Relaxed structures from a DFT study of these cases:
- an O vacancy with added 2 F near the interface of amorphous HfO2 on amorphous SiO2
- an O vacancy near the interface of amorphous HfO2 on amorphous SiO2

They can include metastable forms and reference structures, such as a clean host or a free molecule. Learned potentials proposed many of the starting structures, and made any amorphous part.

A periodic cell (F2Hf40O149Si35), relaxed in r2SCAN:
226
Lattice="11 0 0 0 11 0 0 0 24.3671" pbc="T T T"
O 7.05 3.69 0.095
Si 8.016 2.377 0.206
Hf 8.063 7.34 0.176
Hf 3.313 10.765 0.215
O 0.797 8.742 0.53
O 1.242 3.26 0.561
O 7.036 1.254 0.921
Hf 4.357 7.624 0.888
O 9.329 2.799 1.1
Hf 10.638 4.607 1.173
O 6.274 8.002 1.239
O 1.636 0.295 1.252
O 9.072 8.728 1.391
Hf 10.828 10.391 1.356
O 8.753 5.825 1.515
Hf 7.286 10.079 1.473
O 4.007 0.887 1.853
O 3.418 9.275 1.883
O 9.033 0.15 1.994
Hf 2.264 2.115 2.071
O 0.689 5.875 2.286
O 4.198 3.385 2.491
O 3.497 6.709 2.463
Hf 5.684 1.959 2.661
O 5.87 10.785 2.909
O 0.191 1.435 2.952
O 7.407 3.009 2.992
O 0.247 9.136 2.98
Hf 9.258 1.881 3.141
Hf 1.696 7.648 3.216
O 9.866 4.113 3.251
Hf 7.955 4.968 3.252
O 7.574 9.12 3.287
O 1.562 3.483 3.397
Hf 9.381 8.288 3.406
Hf 3.764 10.46 3.5
Hf 4.063 5.092 3.663
O 6.036 5.487 3.655
O 2.571 1.005 3.912
Hf 0.428 5.004 4.344
O 8.412 6.666 4.343
O 8.219 0.598 4.397
O 10.979 7.118 4.401
O 2.803 8.761 4.478
O 5.371 1.676 4.582
O 2.243 5.987 4.582
Hf 6.726 10.089 4.833
Hf 1.121 1.978 4.958
O 9.989 2.329 5.237
O 4.737 10.17 5.21
O 3.9 3.878 5.288
O 9.303 9.102 5.294
O 7.717 4.426 5.503
O 6.216 8.167 5.483
O 0.275 0.17 5.633
O 4.538 6.281 5.566
Hf 6.603 6.205 5.748
O 1.313 3.867 5.819
O 10.221 5.307 6.044
Hf 4.203 8.371 6.149
Hf 9.197 0.366 6.159
Hf 9.892 7.329 6.193
Hf 4.471 2.179 6.289
O 2.43 1.614 6.578
Hf 2.816 5.159 6.565
Hf 9.159 3.616 6.676
O 7.316 10.677 6.672
O 8.137 6.855 7.068
O 0.504 8.08 7.122
Hf 0.872 10.144 7.18
O 2.785 9.633 7.332
O 8.488 1.816 7.396
O 3.253 7.001 7.447
O 4.855 0.555 7.505
O 5.908 2.911 7.489
O 9.921 10.264 7.772
O 3.463 3.716 7.926
O 5.12 8.791 7.935
O 0.017 3.149 8.005
O 1.286 5.554 7.993
O 5.941 5.809 8.025
Hf 6.712 0.922 8.272
Hf 1.845 2.325 8.418
O 8.854 4.354 8.569
O 0.918 0.533 8.655
Hf 1.755 7.441 8.708
Hf 7.845 6.168 8.958
Hf 3.901 10.378 8.961
Hf 5.277 4.026 9.175
Hf 10.873 4.732 9.283
O 9.816 6.6 9.421
Hf 4.981 7.446 9.409
O 8.102 10.891 9.437
O 3.326 1.336 9.485
O 0.559 8.967 9.618
O 3.231 8.467 9.685
O 7.057 7.782 9.796
O 5.731 10.676 9.754
Hf 10.114 10.839 9.75
O 6.445 2.348 9.862
O 3.94 5.778 9.924
O 1.393 3.497 10.252
O 6.91 4.857 10.264
O 1.21 6.274 10.444
O 9.636 1.754 10.455
Hf 8.129 3.186 10.707
Hf 7.215 9.665 10.785
O 4.091 3.555 10.892
Hf 10.614 7.795 10.893
O 9.309 9.305 10.958
O 9.942 4.149 11.071
F 0.488 0.438 11.252
Hf 2.683 5.011 11.338
O 5.195 8.431 11.281
O 3.631 10.557 11.307
Hf 4.009 1.597 11.427
Hf 0.157 2.535 11.729
F 8.997 6.657 12.127
O 7.394 0.01 12.195
Si 4.176 9.321 12.185
O 2.294 1.906 12.366
O 7.756 2.624 12.524
O 0.43 7.753 12.649
O 5.377 1.593 12.81
O 0.935 4.201 12.922
O 3.452 5.884 12.93
Si 6.952 1.302 13.041
O 7.335 8.298 13.024
O 2.993 8.638 13.07
O 5.196 9.845 13.375
Si 8.387 7.195 13.543
O 0.135 1.779 13.6
Si 1.672 1.351 13.803
O 1.836 10.775 13.955
Si 6.136 8.759 14.091
O 9.54 4.161 14.22
Si 0.153 7.521 14.203
Si 0.162 4.466 14.349
O 7.706 5.96 14.283
Si 4.297 6.105 14.284
O 5.332 7.375 14.289
O 9.559 7.845 14.408
Si 2.343 9.326 14.395
O 5.057 4.686 14.534
O 7.31 1.013 14.599
O 0.414 6.026 14.681
O 2.592 2.067 14.903
O 1.093 8.524 15.023
Si 8.366 4.751 15.174
O 6.969 9.446 15.3
O 3.434 9.425 15.585
O 0.563 3.741 15.735
O 7.149 3.828 15.738
O 3.45 6.373 15.661
Si 7.541 10.931 15.753
Si 5.527 3.954 15.905
O 4.825 2.511 16.152
O 9.085 10.953 16.273
Si 3.295 2.027 16.355
O 9.139 5.364 16.449
O 0.242 1.388 16.897
O 3.095 0.574 17
O 6.682 0.34 17.055
Si 0.802 2.924 17.093
Si 4.17 6.272 17.121
Si 3.331 9.997 17.093
O 4.989 4.861 17.155
O 2.407 2.974 17.329
O 5.314 7.395 17.347
Si 9.916 0.648 17.486
O 4.695 9.83 17.874
Si 8.896 5.705 18.002
O 2.288 9.13 17.973
O 7.588 6.577 18.143
Si 6.122 10.408 18.229
O 9.076 1.811 18.277
O 3.077 6.558 18.278
O 0.074 3.493 18.431
O 10.152 6.543 18.545
Si 6.421 7.569 18.519
O 7.018 9.08 18.494
O 10.274 10.546 18.619
O 8.638 4.351 18.836
Si 2.556 7.917 19.029
Si 9.63 3.112 19.083
O 5.973 0.283 19.553
O 1.185 7.588 19.748
Si 10.649 7.213 19.918
O 5.862 7.168 19.989
Si 9.854 10.185 20.146
O 3.592 8.391 20.198
O 9.848 8.577 20.285
O 8.388 10.743 20.515
O 9.677 2.869 20.696
Si 7.002 0.525 20.751
O 7.206 2.111 20.849
O 10.476 6.138 21.123
Si 4.705 7.571 21.052
O 10.899 10.898 21.166
Si 8.372 2.868 21.665
O 3.958 6.271 21.663
O 7.832 4.341 22.037
O 6.298 10.998 22.096
O 5.411 8.498 22.206
Si 0.427 0.341 22.623
O 0.997 1.877 22.586
O 1.044 7.496 22.614
O 5.216 4.231 22.679
Si 10.679 6.56 22.679
O 2.61 4.119 22.765
Si 3.89 5.155 22.855
O 1.73 10.291 22.929
Si 6.132 9.706 23.02
O 8.573 2.058 23.068
Si 6.7 4.636 23.172
O 9.437 7.428 23.169
Si 1.994 2.801 23.495
Si 1.597 8.686 23.523
O 6.778 6.168 23.587
O 10.804 5.317 23.718
O 10.445 0.042 23.841
O 3.191 8.631 23.834
O 7.513 9.318 23.776
O 3.132 1.785 24.056
O 3.934 5.955 24.252
O 5.265 10.193 24.325

A periodic cell (F2Hf40O149Si35), relaxed in r2SCAN:
226
Lattice="11 0 0 0 11 0 0 0 24.3671" pbc="T T T"
O 7.059 3.651 0.117
Si 8.04 2.336 0.199
Hf 8.086 7.338 0.158
Hf 3.301 10.71 0.249
O 0.825 8.62 0.476
O 1.247 3.26 0.55
O 7.075 1.189 0.899
Hf 4.378 7.58 0.928
O 9.367 2.778 1.064
Hf 10.652 4.623 1.133
O 1.584 0.228 1.284
O 8.776 5.707 1.306
O 6.3 8.002 1.284
Hf 10.82 10.224 1.253
O 9.089 8.664 1.445
Hf 7.34 10.055 1.511
O 3.988 0.825 1.856
O 3.422 9.232 1.887
O 9.141 0.144 1.971
Hf 2.272 2.108 2.057
O 0.633 5.925 2.301
O 4.214 3.284 2.4
O 3.445 6.676 2.466
Hf 5.702 1.894 2.626
O 7.443 2.906 2.903
O 5.868 10.767 2.889
O 0.313 1.665 2.983
Hf 7.87 4.889 2.989
O 0.267 9.108 2.979
Hf 9.34 1.889 3.098
O 9.848 4.146 3.197
Hf 1.69 7.629 3.256
O 1.805 3.654 3.365
O 5.916 5.392 3.402
O 7.675 9.237 3.36
Hf 9.427 8.287 3.544
Hf 3.727 10.447 3.509
Hf 3.896 4.944 3.569
O 2.623 1.054 3.933
O 8.265 6.637 3.994
Hf 0.384 5.055 4.334
O 8.285 0.605 4.379
O 10.974 7.119 4.517
O 2.784 8.789 4.494
O 5.47 1.679 4.588
O 2.232 6.01 4.61
Hf 6.704 10.197 4.836
Hf 1.172 2.056 4.966
O 10.037 2.374 5.167
O 7.601 4.411 5.229
O 4.711 10.238 5.208
O 3.938 3.887 5.296
Hf 6.599 6.307 5.327
O 6.167 8.261 5.31
O 9.342 9 5.454
O 0.338 0.214 5.59
O 4.574 6.302 5.566
O 1.302 3.924 5.796
O 10.137 5.306 6.005
Hf 9.287 0.349 6.105
Hf 4.2 8.388 6.134
Hf 4.51 2.183 6.269
Hf 8.975 3.656 6.424
Hf 9.924 7.282 6.534
O 2.481 1.651 6.585
Hf 2.826 5.197 6.571
O 7.389 10.627 6.704
O 7.878 6.692 6.898
O 0.706 8.139 7.149
Hf 1.017 10.138 7.094
O 8.449 1.836 7.166
O 2.958 9.826 7.208
O 4.976 0.586 7.484
O 6.011 2.869 7.519
O 3.22 7.041 7.479
O 9.982 10.303 7.742
O 3.476 3.707 7.906
O 5.159 8.725 7.897
O 0.064 3.01 8.011
O 1.294 5.497 7.994
Hf 6.851 0.942 8.197
O 8.847 4.333 8.313
O 5.676 5.736 8.362
Hf 1.872 2.268 8.469
O 9.862 6.806 8.564
O 1.077 0.375 8.683
Hf 7.751 6.029 8.851
Hf 1.723 7.352 8.889
Hf 4.048 10.41 8.892
Hf 10.764 4.645 9.119
Hf 5.212 3.871 9.157
Hf 4.851 7.396 9.345
O 3.434 1.369 9.469
O 6.111 10.429 9.546
O 8.481 0.968 9.649
O 3.159 8.67 9.582
Hf 10.211 10.667 9.724
O 0.41 8.819 9.776
O 6.927 7.555 9.864
O 6.007 2.1 10.031
O 3.339 6.154 10.014
O 6.978 4.454 10.083
O 1.423 3.53 10.245
F 9.112 5.826 10.501
O 0.791 6.152 10.475
Hf 8.002 2.758 10.595
O 9.007 9.191 10.643
O 9.868 3.478 10.726
Hf 10.285 7.568 10.825
O 4.043 3.763 10.913
Hf 7.013 9.376 10.95
O 10.95 0.794 11.108
O 5.1 8.384 11.303
O 3.899 10.675 11.25
Hf 4.195 1.751 11.37
Hf 2.491 5.05 11.414
Hf 0.3 2.558 11.803
Si 4.134 9.376 12.169
O 7.255 10.861 12.2
O 2.395 1.984 12.343
O 7.879 2.377 12.481
F 8.92 6.595 12.559
O 0.096 7.942 12.562
O 5.41 1.639 12.901
O 0.837 4.37 12.912
O 3.339 5.847 13.042
O 2.873 8.726 12.953
Si 6.947 1.179 13.073
O 7.201 8.259 13.165
O 5.099 9.817 13.437
O 0.293 1.893 13.714
Si 1.832 1.477 13.823
Si 8.288 7.276 13.856
O 2.03 10.909 13.975
Si 0 7.707 14.148
Si 5.981 8.731 14.218
O 9.471 4.239 14.262
Si 2.337 9.396 14.346
Si 0.09 4.608 14.363
Si 4.195 6.036 14.384
O 5.182 7.35 14.381
O 7.314 0.908 14.622
O 5.019 4.648 14.634
O 0.259 6.198 14.61
O 9.46 8.067 14.595
O 7.639 6.089 14.693
O 2.735 2.232 14.903
O 1.017 8.679 14.905
Si 8.343 4.747 15.321
O 6.852 9.41 15.414
O 3.404 9.341 15.566
O 0.607 3.912 15.731
O 7.133 3.784 15.817
O 3.361 6.28 15.772
Si 7.534 10.877 15.818
Si 5.515 3.927 16.007
O 4.845 2.481 16.324
O 9.092 10.924 16.288
Si 3.29 2.039 16.403
O 9.208 5.2 16.595
O 0.177 1.499 16.819
O 2.986 0.541 16.904
O 6.746 0.347 17.139
Si 0.769 3.015 17.063
Si 3.308 9.977 17.055
Si 4.119 6.227 17.211
O 4.997 4.854 17.252
O 2.368 2.971 17.357
O 5.223 7.401 17.416
Si 9.906 0.708 17.462
O 4.689 9.91 17.812
O 2.319 9.088 17.97
Si 8.881 5.706 18.083
O 7.55 6.567 18.059
O 9.057 1.866 18.258
Si 6.109 10.411 18.271
O 0.04 3.557 18.417
O 3.033 6.497 18.376
Si 6.39 7.538 18.534
O 6.964 9.056 18.541
O 10.113 6.613 18.555
O 10.316 10.626 18.6
O 8.625 4.402 18.995
Si 9.623 3.14 19.106
Si 2.56 7.905 19.065
O 5.945 0.263 19.608
O 1.167 7.654 19.769
Si 10.631 7.27 19.924
O 5.882 7.098 20.011
Si 9.881 10.239 20.117
O 3.627 8.372 20.209
O 9.827 8.634 20.269
O 8.42 10.814 20.478
O 9.701 2.831 20.708
Si 7.014 0.546 20.765
O 7.201 2.137 20.849
O 10.448 6.168 21.1
Si 4.736 7.549 21.073
O 10.964 10.902 21.123
Si 8.391 2.858 21.671
O 3.981 6.266 21.708
O 6.364 0.008 22.128
O 7.88 4.333 22.079
O 5.463 8.504 22.188
O 1.089 7.466 22.542
Si 0.47 0.301 22.597
O 1.027 1.841 22.592
O 5.252 4.208 22.681
Si 10.71 6.553 22.656
O 2.651 4.08 22.769
Si 3.922 5.125 22.879
O 1.769 10.243 22.925
Si 6.154 9.71 23.035
O 8.581 2.021 23.058
Si 6.726 4.618 23.196
O 9.487 7.433 23.181
Si 2.009 2.778 23.505
Si 1.653 8.621 23.482
O 6.778 6.156 23.603
O 10.878 5.303 23.668
O 3.233 8.565 23.835
O 7.53 9.313 23.804
O 10.452 10.953 23.77
O 3.113 1.752 24.112
O 3.967 5.901 24.29
O 5.251 10.183 24.309

A periodic cell (F2Hf40O149Si35, charge +2), relaxed in r2SCAN:
226
Lattice="11 0 0 0 11 0 0 0 24.3671" pbc="T T T"
O 6.995 3.707 0.071
Hf 8.003 7.375 0.099
Si 7.941 2.379 0.165
Hf 3.261 10.79 0.207
O 1.205 3.254 0.626
O 0.767 8.715 0.566
O 6.972 1.27 0.926
Hf 4.295 7.602 0.911
O 9.273 2.802 1.051
Hf 10.54 4.611 1.088
O 1.574 0.306 1.25
O 6.208 8.019 1.233
Hf 10.768 10.393 1.317
O 8.706 5.821 1.424
O 9.005 8.731 1.38
Hf 7.212 10.096 1.452
O 3.906 0.899 1.898
O 3.325 9.248 1.919
O 8.982 0.155 1.979
Hf 2.157 2.092 2.147
O 0.639 5.819 2.289
O 4.099 3.378 2.546
O 3.4 6.689 2.502
Hf 5.614 1.971 2.666
O 5.791 10.815 2.918
O 0.157 1.444 2.951
O 7.341 3.023 2.957
O 0.186 9.197 2.986
Hf 9.211 1.892 3.091
Hf 7.865 4.99 3.126
O 9.781 4.118 3.191
Hf 1.628 7.723 3.182
O 7.511 9.183 3.289
Hf 9.306 8.339 3.38
Hf 3.709 10.445 3.497
O 5.956 5.511 3.599
O 1.535 3.424 3.663
Hf 3.992 5.091 3.682
O 2.488 0.939 3.971
Hf 0.354 5.021 4.229
O 8.328 6.688 4.251
O 10.931 7.157 4.329
O 8.171 0.629 4.391
O 2.755 8.728 4.495
O 5.35 1.704 4.617
O 2.167 5.903 4.696
Hf 6.668 10.161 4.832
Hf 1.077 1.853 5.065
O 9.989 2.335 5.154
O 4.668 10.201 5.232
O 9.234 9.119 5.308
O 3.814 3.878 5.354
O 7.612 4.451 5.392
O 6.169 8.213 5.435
O 4.517 6.299 5.555
Hf 6.602 6.264 5.664
O 0.237 0.121 5.788
O 10.194 5.325 5.876
Hf 9.167 0.362 6.143
Hf 9.896 7.363 6.143
Hf 4.179 8.392 6.115
O 1.175 3.75 6.154
Hf 4.461 2.189 6.324
Hf 9.075 3.676 6.46
Hf 2.871 5.234 6.62
O 2.444 1.581 6.676
O 7.279 10.712 6.701
O 8.15 6.803 7.029
O 0.468 8.156 7.062
O 8.433 1.918 7.213
O 0.361 3.301 7.314
O 4.862 0.573 7.538
O 3.379 6.994 7.536
O 2.7 9.619 7.485
Hf 0.769 10.191 7.458
O 5.929 2.9 7.569
O 1.26 5.683 7.901
O 5.136 8.801 7.862
O 9.765 10.416 7.908
O 3.476 3.746 7.984
O 5.951 5.782 8.044
Hf 6.752 1.028 8.235
O 9.174 4.415 8.348
Hf 2 2.302 8.57
Hf 1.799 7.569 8.661
O 0.718 0.758 8.874
Hf 7.894 6.052 8.921
Hf 4.084 10.318 8.971
Hf 5.253 4.002 9.273
Hf 10.923 4.954 9.29
Hf 5.015 7.381 9.29
O 0.583 9.069 9.433
O 3.347 1.253 9.491
O 9.822 6.684 9.489
O 8.286 1.046 9.621
O 6.1 10.444 9.575
O 3.296 8.469 9.718
O 7.001 7.549 9.844
Hf 10.028 10.968 9.921
O 7.126 4.494 10.049
O 4.024 5.775 9.972
O 5.934 2.188 10.08
O 1.38 3.636 10.152
O 1.24 6.423 10.37
O 8.988 9.23 10.503
Hf 8.265 2.808 10.704
O 9.911 4.092 10.936
Hf 10.646 8.037 10.899
O 3.988 3.645 11.011
Hf 7.058 9.399 10.983
O 10.083 1.581 11.102
O 3.942 10.599 11.23
O 5.2 8.335 11.283
Hf 4.266 1.682 11.393
Hf 2.736 5.192 11.415
F 10.989 10.053 11.609
Hf 0.338 2.85 11.915
F 8.955 6.736 11.996
O 2.318 1.909 12.211
Si 4.207 9.297 12.154
O 7.364 10.943 12.163
O 7.759 2.525 12.523
O 0.391 7.472 12.608
O 2.919 8.685 12.907
O 5.398 1.544 12.963
O 3.559 5.965 12.994
O 7.292 8.251 13.017
Si 6.977 1.208 13.097
O 1.048 4.45 13.051
O 5.208 9.749 13.388
Si 8.374 7.126 13.459
Si 1.857 1.439 13.747
O 0.325 1.906 13.676
O 2.073 10.881 13.9
O 7.731 5.846 14.137
Si 0.119 7.532 14.183
Si 6.151 8.713 14.176
O 9.683 4.197 14.276
O 9.514 7.819 14.326
Si 2.338 9.363 14.282
Si 4.368 6.058 14.392
O 5.405 7.323 14.437
Si 0.272 4.594 14.53
O 7.422 0.923 14.617
O 5.106 4.625 14.577
O 2.793 2.209 14.797
O 0.972 8.718 14.824
O 0.458 6.15 14.907
Si 8.414 4.745 15.154
O 7.043 9.405 15.325
O 3.417 9.242 15.471
O 7.235 3.788 15.727
O 3.489 6.281 15.744
Si 7.685 10.865 15.789
O 0.691 3.805 15.859
Si 5.612 3.886 15.942
O 4.964 2.418 16.18
O 9.248 10.899 16.229
Si 3.41 1.975 16.283
O 9.093 5.496 16.401
O 3.102 0.471 16.744
O 0.355 1.37 16.886
Si 3.389 9.909 16.947
O 6.913 0.276 17.136
Si 0.939 2.88 17.159
O 5.057 4.777 17.197
Si 4.191 6.165 17.216
O 2.55 2.87 17.329
Si 10.028 0.624 17.465
O 5.303 7.307 17.494
O 4.816 9.834 17.608
O 2.4 9.062 17.899
Si 8.941 5.725 17.989
O 9.185 1.794 18.237
Si 6.174 10.348 18.215
O 3.057 6.453 18.337
O 7.604 6.509 18.281
O 0.231 3.406 18.524
O 10.198 6.588 18.491
Si 6.427 7.489 18.646
O 6.997 9.004 18.595
O 10.336 10.525 18.615
O 8.783 4.323 18.753
Si 2.591 7.881 19.005
Si 9.732 3.076 19.078
O 5.908 0.216 19.531
O 1.2 7.668 19.733
Si 10.669 7.252 19.878
O 5.886 7.087 20.123
O 3.646 8.378 20.148
Si 9.845 10.192 20.126
O 9.835 8.585 20.283
O 8.37 10.759 20.456
Si 6.964 0.512 20.699
O 9.657 2.848 20.695
O 7.165 2.101 20.776
O 10.491 6.158 21.072
Si 4.68 7.559 21.094
O 10.873 10.911 21.164
Si 8.319 2.852 21.614
O 3.868 6.308 21.725
O 7.78 4.326 21.998
O 6.28 0.011 22.071
O 5.341 8.522 22.249
Si 0.38 0.346 22.621
O 0.933 1.887 22.641
Si 10.66 6.567 22.627
O 1.019 7.508 22.62
O 5.159 4.242 22.657
O 2.55 4.13 22.819
Si 3.835 5.158 22.88
O 8.485 2.042 23.033
Si 6.074 9.745 23.014
O 1.684 10.295 22.966
Si 6.651 4.638 23.127
O 9.414 7.421 23.141
Si 1.952 2.801 23.533
O 6.738 6.174 23.544
Si 1.562 8.684 23.545
O 10.781 5.309 23.66
O 10.377 0.019 23.82
O 7.456 9.344 23.774
O 3.155 8.636 23.867
O 3.101 1.775 24.046
O 3.91 5.929 24.299
O 5.227 10.256 24.334

A periodic cell (F2Hf40O149Si35), relaxed in r2SCAN:
226
Lattice="11 0 0 0 11 0 0 0 24.3671" pbc="T T T"
O 7.06 3.651 0.117
Si 8.04 2.336 0.199
Hf 8.086 7.338 0.159
Hf 3.301 10.71 0.249
O 0.825 8.62 0.476
O 1.247 3.26 0.55
O 7.075 1.19 0.899
Hf 4.378 7.58 0.929
O 9.368 2.778 1.064
Hf 10.652 4.623 1.134
O 1.585 0.228 1.284
O 8.776 5.707 1.307
O 6.301 8.002 1.284
Hf 10.821 10.224 1.253
O 9.089 8.664 1.446
Hf 7.34 10.055 1.511
O 3.988 0.825 1.857
O 3.422 9.232 1.887
O 9.142 0.144 1.971
Hf 2.272 2.108 2.057
O 0.633 5.926 2.301
O 4.214 3.284 2.4
O 3.445 6.676 2.466
Hf 5.702 1.894 2.626
O 7.443 2.906 2.903
O 5.869 10.767 2.889
O 0.313 1.665 2.983
Hf 7.87 4.889 2.989
O 0.267 9.108 2.98
Hf 9.34 1.889 3.098
O 9.848 4.146 3.197
Hf 1.69 7.629 3.256
O 1.806 3.654 3.365
O 5.916 5.392 3.402
O 7.675 9.238 3.36
Hf 9.427 8.287 3.544
Hf 3.727 10.447 3.509
Hf 3.896 4.944 3.569
O 2.623 1.054 3.933
O 8.265 6.638 3.994
Hf 0.384 5.055 4.334
O 8.285 0.605 4.379
O 10.975 7.119 4.517
O 2.784 8.789 4.494
O 5.47 1.679 4.588
O 2.232 6.01 4.61
Hf 6.704 10.198 4.836
Hf 1.172 2.056 4.966
O 10.037 2.375 5.167
O 7.601 4.412 5.229
O 4.711 10.238 5.208
O 3.938 3.887 5.296
Hf 6.599 6.307 5.327
O 6.167 8.262 5.31
O 9.342 9 5.454
O 0.338 0.214 5.59
O 4.575 6.302 5.566
O 1.302 3.924 5.796
O 10.137 5.306 6.005
Hf 9.288 0.349 6.105
Hf 4.2 8.388 6.134
Hf 4.51 2.183 6.269
Hf 8.975 3.656 6.424
Hf 9.924 7.282 6.534
O 2.481 1.651 6.585
Hf 2.826 5.197 6.571
O 7.389 10.627 6.704
O 7.878 6.692 6.898
O 0.706 8.139 7.149
Hf 1.018 10.138 7.094
O 8.45 1.837 7.166
O 2.958 9.826 7.208
O 4.976 0.586 7.484
O 6.011 2.87 7.519
O 3.22 7.041 7.479
O 9.982 10.303 7.742
O 3.476 3.707 7.906
O 5.159 8.725 7.897
O 0.065 3.01 8.012
O 1.294 5.497 7.994
Hf 6.851 0.942 8.198
O 8.847 4.333 8.313
O 5.676 5.736 8.362
Hf 1.872 2.268 8.469
O 9.862 6.806 8.564
O 1.077 0.374 8.683
Hf 7.751 6.029 8.851
Hf 1.723 7.352 8.889
Hf 4.048 10.41 8.892
Hf 10.764 4.645 9.119
Hf 5.212 3.871 9.158
Hf 4.852 7.396 9.345
O 3.434 1.369 9.469
O 6.111 10.429 9.547
O 8.481 0.968 9.649
O 3.159 8.67 9.582
Hf 10.211 10.667 9.724
O 0.41 8.819 9.776
O 6.927 7.555 9.864
O 6.007 2.1 10.031
O 3.339 6.155 10.014
O 6.978 4.454 10.083
O 1.423 3.53 10.245
F 9.112 5.826 10.501
O 0.791 6.152 10.475
Hf 8.002 2.758 10.595
O 9.007 9.191 10.643
O 9.869 3.478 10.726
Hf 10.285 7.568 10.825
O 4.044 3.763 10.913
Hf 7.013 9.376 10.95
O 10.95 0.794 11.108
O 5.1 8.385 11.303
O 3.899 10.675 11.25
Hf 4.195 1.751 11.37
Hf 2.492 5.051 11.414
Hf 0.301 2.558 11.803
Si 4.134 9.376 12.17
O 7.255 10.861 12.2
O 2.395 1.984 12.343
O 7.879 2.377 12.481
F 8.919 6.595 12.559
O 0.096 7.942 12.562
O 5.41 1.64 12.901
O 0.837 4.37 12.912
O 3.339 5.847 13.042
O 2.873 8.726 12.953
Si 6.948 1.179 13.073
O 7.201 8.259 13.165
O 5.099 9.817 13.437
O 0.293 1.893 13.714
Si 1.832 1.477 13.823
Si 8.288 7.276 13.856
O 2.03 10.909 13.975
Si 0 7.707 14.148
Si 5.981 8.731 14.218
O 9.472 4.239 14.262
Si 2.337 9.396 14.346
Si 0.09 4.608 14.363
Si 4.196 6.036 14.384
O 5.182 7.35 14.381
O 7.314 0.907 14.622
O 5.019 4.649 14.634
O 0.259 6.198 14.61
O 9.46 8.067 14.595
O 7.639 6.089 14.693
O 2.735 2.232 14.903
O 1.017 8.679 14.905
Si 8.344 4.747 15.321
O 6.852 9.41 15.414
O 3.404 9.341 15.566
O 0.607 3.912 15.731
O 7.133 3.784 15.817
O 3.361 6.28 15.772
Si 7.534 10.877 15.818
Si 5.516 3.927 16.007
O 4.845 2.481 16.324
O 9.092 10.924 16.288
Si 3.29 2.039 16.403
O 9.208 5.2 16.595
O 0.177 1.499 16.819
O 2.986 0.541 16.905
O 6.746 0.347 17.139
Si 0.769 3.015 17.063
Si 3.308 9.977 17.055
Si 4.12 6.227 17.212
O 4.997 4.853 17.252
O 2.368 2.971 17.358
O 5.223 7.401 17.416
Si 9.906 0.708 17.462
O 4.689 9.91 17.812
O 2.319 9.088 17.97
Si 8.881 5.707 18.083
O 7.55 6.567 18.06
O 9.057 1.866 18.258
Si 6.109 10.411 18.271
O 0.04 3.557 18.417
O 3.033 6.497 18.377
Si 6.39 7.538 18.535
O 6.964 9.056 18.542
O 10.114 6.613 18.555
O 10.317 10.626 18.6
O 8.625 4.402 18.995
Si 9.623 3.14 19.106
Si 2.56 7.905 19.065
O 5.945 0.263 19.608
O 1.167 7.654 19.77
Si 10.632 7.27 19.924
O 5.883 7.098 20.012
Si 9.881 10.239 20.117
O 3.627 8.372 20.21
O 9.827 8.634 20.268
O 8.42 10.814 20.478
O 9.702 2.831 20.708
Si 7.015 0.546 20.765
O 7.201 2.137 20.849
O 10.448 6.168 21.1
Si 4.737 7.549 21.074
O 10.964 10.902 21.123
Si 8.391 2.858 21.671
O 3.981 6.266 21.708
O 6.365 0.008 22.128
O 7.88 4.333 22.079
O 5.463 8.504 22.188
O 1.089 7.466 22.542
Si 0.47 0.301 22.597
O 1.027 1.841 22.592
O 5.252 4.208 22.681
Si 10.71 6.553 22.656
O 2.651 4.08 22.769
Si 3.922 5.125 22.879
O 1.77 10.243 22.925
Si 6.154 9.71 23.036
O 8.581 2.021 23.058
Si 6.726 4.618 23.196
O 9.487 7.433 23.181
Si 2.009 2.778 23.505
Si 1.653 8.621 23.482
O 6.778 6.156 23.603
O 10.878 5.303 23.668
O 3.233 8.565 23.836
O 7.53 9.314 23.804
O 10.453 10.953 23.77
O 3.114 1.752 24.112
O 3.967 5.901 24.29
O 5.251 10.183 24.309
